Relaxed structures: F-43m BN(110) on P63/mmc GaS(0001)

5 cells of BN(110) on 4 of GaS(0001), with [001] along [11-20]; the film is strained by −0.9% and −2.9% in the plane and +0.2% along its normal. The learned potential PET-MAD placed the film on the substrate, for up to three pairs of terminations. DFT then relaxed up to 6 Å on each side of the interface, with the rest of the substrate held and the rest of the film rigid, and the same atoms of each slab alone.

The interface (55 B, 24 Ga, 55 N and 24 S atoms), relaxed in r2SCAN+rVV10:
158
Lattice="3.5784 0 0 0 12.3959 0 0 0 50.4" pbc="T T F"
S 0 2.069 7.22
S 1.789 5.168 7.22
S 0 8.267 7.22
S 1.789 11.366 7.22
Ga 1.789 1.036 8.3
Ga 0 4.135 8.3
Ga 1.789 7.234 8.3
Ga 0 10.333 8.3
Ga 1.791 1.032 10.746
Ga 0.002 4.131 10.746
Ga 1.791 7.23 10.746
Ga 0.002 10.329 10.746
S 0 2.066 11.822
S 1.789 5.165 11.822
S 0 8.264 11.822
S 1.789 11.363 11.822
S 1.789 1.033 14.974
S 0 4.132 14.974
S 1.789 7.231 14.974
S 0 10.33 14.974
Ga 0 2.066 16.047
Ga 1.789 5.165 16.047
Ga 0 8.264 16.047
Ga 1.789 11.363 16.047
Ga 0 2.066 18.484
Ga 1.789 5.165 18.484
Ga 0 8.264 18.484
Ga 1.789 11.363 18.484
S 1.789 1.033 19.558
S 0 4.132 19.558
S 1.789 7.231 19.558
S 0 10.33 19.558
S 0 2.066 22.709
S 1.789 5.165 22.709
S 0 8.264 22.709
S 1.789 11.363 22.709
Ga 1.788 1.039 23.783
Ga 0.001 4.129 23.776
Ga 1.788 7.235 23.782
Ga 0.001 10.325 23.773
Ga 1.785 1.049 26.22
Ga 0.001 4.125 26.205
Ga 1.786 7.238 26.219
Ga 0.001 10.325 26.201
S 3.571 2.071 27.307
S 1.793 5.164 27.26
S 3.572 8.264 27.301
S 1.792 11.368 27.252
N 1.768 1.123 30.43
N 1.769 3.606 30.427
N 1.765 6.088 30.436
N 1.767 8.564 30.438
N 1.766 11.042 30.451
B 2.448 2.365 30.642
B 2.447 4.848 30.648
B 2.449 7.325 30.652
B 2.447 9.803 30.659
B 2.449 12.281 30.655
B 0.827 1.13 31.67
N 3.529 2.37 31.693
B 0.83 3.607 31.668
N 3.529 4.844 31.696
B 0.827 6.084 31.673
N 3.531 7.323 31.701
B 0.826 8.564 31.674
N 3.531 9.804 31.704
B 0.825 11.044 31.68
N 3.532 12.286 31.701
N 1.726 1.126 33.003
B 2.62 2.366 33.015
N 1.726 3.606 33.002
B 2.62 4.846 33.016
N 1.725 6.085 33.005
B 2.619 7.325 33.018
N 1.725 8.565 33.005
B 2.619 9.805 33.02
N 1.725 11.044 33.008
B 2.62 12.283 33.017
B 0.84 1.127 34.28
N 3.519 2.366 34.28
B 0.84 3.606 34.28
N 3.519 4.846 34.28
B 0.84 6.085 34.28
N 3.519 7.325 34.28
B 0.84 8.564 34.28
N 3.519 9.804 34.28
B 0.84 11.044 34.28
N 3.519 12.283 34.28
N 1.73 1.127 35.56
B 2.629 2.366 35.56
N 1.73 3.606 35.56
B 2.629 4.846 35.56
N 1.73 6.085 35.56
B 2.629 7.325 35.56
N 1.73 8.565 35.56
B 2.629 9.804 35.56
N 1.73 11.044 35.56
B 2.629 12.283 35.56
B 0.84 1.127 36.839
N 3.519 2.366 36.84
B 0.84 3.606 36.839
N 3.519 4.846 36.84
B 0.84 6.085 36.839
N 3.519 7.325 36.84
B 0.84 8.564 36.839
N 3.519 9.804 36.84
B 0.84 11.044 36.839
N 3.519 12.283 36.84
N 1.73 1.127 38.12
B 2.629 2.366 38.119
N 1.73 3.606 38.12
B 2.629 4.846 38.119
N 1.73 6.085 38.12
B 2.629 7.325 38.119
N 1.73 8.565 38.12
B 2.629 9.804 38.119
N 1.73 11.044 38.12
B 2.629 12.283 38.119
B 0.84 1.127 39.399
N 3.519 2.366 39.399
B 0.84 3.606 39.399
N 3.519 4.846 39.399
B 0.84 6.085 39.399
N 3.519 7.325 39.399
B 0.84 8.564 39.399
N 3.519 9.804 39.399
B 0.84 11.044 39.399
N 3.519 12.283 39.399
N 1.728 1.127 40.673
B 2.626 2.367 40.654
N 1.728 3.607 40.673
B 2.626 4.846 40.654
N 1.728 6.086 40.673
B 2.626 7.325 40.654
N 1.728 8.565 40.673
B 2.626 9.805 40.654
N 1.728 11.044 40.673
B 2.626 12.284 40.654
B 0.835 1.128 41.995
N 3.535 2.368 41.975
B 0.835 3.607 41.995
N 3.535 4.847 41.975
B 0.835 6.086 41.995
N 3.535 7.326 41.975
B 0.835 8.566 41.995
N 3.535 9.805 41.975
B 0.835 11.045 41.995
N 3.535 12.284 41.975
B 2.44 2.368 43.013
B 2.44 4.847 43.013
B 2.44 7.326 43.013
B 2.44 9.805 43.013
B 2.44 12.285 43.013
N 1.77 1.128 43.245
N 1.77 3.607 43.245
N 1.77 6.087 43.245
N 1.77 8.566 43.245
N 1.77 11.045 43.245

The strained slab of F-43m BN(110) alone (55 B and 55 N atoms), relaxed in r2SCAN+rVV10:
110
Lattice="3.5784 0 0 0 12.3959 0 0 0 25.92" pbc="T T F"
N 1.757 1.124 6.549
N 1.755 6.083 6.547
N 1.758 3.603 6.552
N 1.758 8.562 6.552
N 1.756 11.042 6.55
B 2.437 2.363 6.769
B 2.435 4.845 6.772
B 2.434 7.321 6.775
B 2.436 9.803 6.771
B 2.437 12.281 6.772
B 0.816 1.126 7.79
N 3.517 2.364 7.816
B 0.814 3.605 7.791
N 3.518 4.847 7.818
B 0.818 6.084 7.789
N 3.519 7.322 7.819
B 0.817 8.56 7.792
N 3.519 9.8 7.818
B 0.815 11.042 7.79
N 3.52 12.283 7.818
N 1.715 1.125 9.125
B 2.611 2.364 9.136
N 1.716 3.604 9.124
B 2.612 4.842 9.137
N 1.717 6.08 9.124
B 2.61 7.322 9.136
N 1.717 8.564 9.125
B 2.611 9.805 9.137
N 1.716 11.044 9.124
B 2.611 12.283 9.136
B 0.831 1.125 10.4
N 3.51 2.365 10.401
B 0.831 3.605 10.4
N 3.51 4.844 10.401
B 0.831 6.084 10.4
N 3.51 7.324 10.401
B 0.831 8.563 10.4
N 3.51 9.803 10.401
B 0.831 11.042 10.4
N 3.51 12.282 10.401
N 1.721 1.126 11.68
B 2.62 2.365 11.68
N 1.721 3.605 11.68
B 2.62 4.844 11.68
N 1.721 6.084 11.68
B 2.62 7.323 11.68
N 1.721 8.563 11.68
B 2.62 9.803 11.68
N 1.721 11.042 11.68
B 2.62 12.282 11.68
B 0.831 1.125 12.96
N 3.51 2.365 12.96
B 0.831 3.605 12.96
N 3.51 4.844 12.96
B 0.831 6.084 12.96
N 3.51 7.324 12.96
B 0.831 8.563 12.96
N 3.51 9.803 12.96
B 0.831 11.042 12.96
N 3.51 12.282 12.96
N 1.721 1.126 14.24
B 2.62 2.365 14.24
N 1.721 3.605 14.24
B 2.62 4.844 14.24
N 1.721 6.084 14.24
B 2.62 7.323 14.24
N 1.721 8.563 14.24
B 2.62 9.803 14.24
N 1.721 11.042 14.24
B 2.62 12.282 14.24
B 0.831 1.125 15.519
N 3.51 2.365 15.52
B 0.831 3.605 15.519
N 3.51 4.844 15.52
B 0.831 6.084 15.519
N 3.51 7.324 15.52
B 0.831 8.563 15.519
N 3.51 9.803 15.52
B 0.831 11.042 15.519
N 3.51 12.282 15.52
N 1.719 1.126 16.793
B 2.617 2.366 16.774
N 1.719 3.605 16.793
B 2.617 4.845 16.774
N 1.719 6.085 16.793
B 2.617 7.324 16.774
N 1.719 8.564 16.793
B 2.617 9.803 16.774
N 1.719 11.043 16.793
B 2.617 12.283 16.774
B 0.826 1.127 18.115
N 3.526 2.366 18.096
B 0.826 3.606 18.115
N 3.526 4.846 18.096
B 0.826 6.085 18.115
N 3.526 7.325 18.096
B 0.826 8.564 18.115
N 3.526 9.804 18.096
B 0.826 11.043 18.115
N 3.526 12.283 18.096
B 2.431 2.367 19.133
B 2.431 4.846 19.133
B 2.431 7.325 19.133
B 2.431 9.804 19.133
B 2.431 12.283 19.133
N 1.761 1.127 19.365
N 1.761 3.606 19.365
N 1.761 6.085 19.365
N 1.761 8.565 19.365
N 1.761 11.044 19.365
